Relaxed structures: Fm-3m BaS(100) on R-3m TlSbTe2(10-14)

2 cells of BaS(100) on 1 of TlSbTe2(10-14), with [011] along [1-210]; the film is strained by +3.0% and −1.5% in the plane and +0.0% along its normal. The learned potential PET-MAD placed the film on the substrate, for up to three pairs of terminations. DFT then relaxed up to 6 Å on each side of the interface, with the rest of the substrate held and the rest of the film rigid, and the same atoms of each slab alone.

The interface (12 Ba, 12 S, 7 Sb, 14 Te and 7 Tl atoms), relaxed in r2SCAN+rVV10:
52
Lattice="4.4486 0 0 0 9.302 0 0 0 51.84" pbc="T T F"
Te 2.215 8.529 6.629
Tl 4.444 5.963 6.659
Sb 4.447 1.208 6.911
Te 2.215 3.542 6.876
Te 4.442 1.358 9.762
Sb 2.216 3.582 9.793
Tl 2.221 8.142 9.913
Te 4.444 5.654 9.988
Te 2.224 3.304 13.02
Tl 0 0.792 13.143
Sb 0 5.443 13.143
Te 2.224 7.583 13.266
Te 0 5.431 16.232
Tl 2.224 2.92 16.355
Sb 2.224 7.571 16.355
Te 0 0.408 16.478
Te 2.224 7.558 19.444
Sb 0 0.396 19.567
Tl 0 5.047 19.567
Te 2.224 2.536 19.69
Te 0.003 0.229 22.63
Tl 2.227 7.009 22.741
Sb 2.227 2.319 22.77
Te 0.002 4.484 22.998
Te 2.229 2.306 25.807
Te 2.228 6.591 25.935
Sb 4.439 4.482 25.963
Tl 4.448 9.063 26.26
Ba 2.206 2.149 29.31
S 4.43 4.457 29.275
S 4.43 9.124 29.331
Ba 2.206 6.782 29.354
S 2.205 2.142 32.477
Ba 4.43 4.46 32.489
S 2.205 6.785 32.504
Ba 4.429 9.118 32.5
Ba 2.205 2.138 35.68
S 4.429 4.464 35.68
Ba 2.205 6.789 35.68
S 4.429 9.115 35.68
S 2.205 2.138 38.873
Ba 4.429 4.464 38.873
S 2.205 6.789 38.873
Ba 4.429 9.115 38.873
Ba 2.209 2.142 42.073
S 4.43 4.469 42.081
Ba 2.209 6.793 42.073
S 4.43 9.12 42.081
S 2.207 2.14 45.196
Ba 4.433 4.463 45.196
S 2.207 6.791 45.196
Ba 4.433 9.114 45.196

The strained slab of Fm-3m BaS(100) alone (12 Ba and 12 S atoms), relaxed in r2SCAN+rVV10:
24
Lattice="4.4486 0 0 0 9.302 0 0 0 30.24" pbc="T T F"
Ba 2.214 2.133 7.198
S 4.434 4.468 7.2
Ba 2.211 6.786 7.197
S 4.435 9.12 7.201
S 2.204 2.142 10.32
Ba 4.43 4.465 10.327
S 2.205 6.794 10.317
Ba 4.428 9.116 10.326
Ba 2.204 2.139 13.526
S 4.428 4.464 13.526
Ba 2.204 6.79 13.526
S 4.428 9.115 13.526
S 2.204 2.139 16.719
Ba 4.428 4.464 16.719
S 2.204 6.79 16.719
Ba 4.428 9.115 16.719
Ba 2.208 2.143 19.92
S 4.429 4.469 19.927
Ba 2.208 6.794 19.92
S 4.429 9.12 19.927
S 2.206 2.141 23.043
Ba 4.432 4.464 23.043
S 2.206 6.792 23.043
Ba 4.432 9.115 23.043
